Relaxed crystal structures

K2MnO4 (Pnma), relaxed in r2SCANh:
{"group": "Pnma", "cell": {"a": 7.616, "b": 5.805, "c": 10.3}, "sites": [["K", "4c", 0.6629, 0.25, 0.4131], ["K", "4c", 0.9855, 0.25, 0.6968], ["Mn", "4c", 0.2294, 0.25, 0.4215], ["O", "4c", 0.0164, 0.25, 0.418], ["O", "4c", 0.2957, 0.25, 0.5724], ["O", "8d", 0.3077, 0.0229, 0.349]]}

MnVO3 (P-1), relaxed in r2SCANh:
{"group": "P-1", "cell": {"a": 5.494, "b": 5.496, "c": 5.594, "alpha": 53.49, "beta": 55.38, "gamma": 55.12}, "sites": [["Mn", "2i", 0.3653, 0.3618, 0.356], ["V", "2i", 0.1608, 0.1438, 0.1473], ["O", "2i", 0.5647, 0.9452, 0.2182], ["O", "2i", 0.2149, 0.5488, 0.9727], ["O", "2i", 0.9447, 0.2075, 0.5755]]}

MnVO3 (Pnma), relaxed in r2SCAN+U:
{"group": "Pnma", "cell": {"a": 14.121, "b": 3.442, "c": 5.009}, "sites": [["Mn", "4c", 0.1817, 0.75, 0.6484], ["V", "4c", 0.0835, 0.25, 0.0931], ["O", "4c", 0.0583, 0.75, 0.9359], ["O", "4c", 0.2009, 0.25, 0.9075], ["O", "4c", 0.1123, 0.25, 0.4163]]}
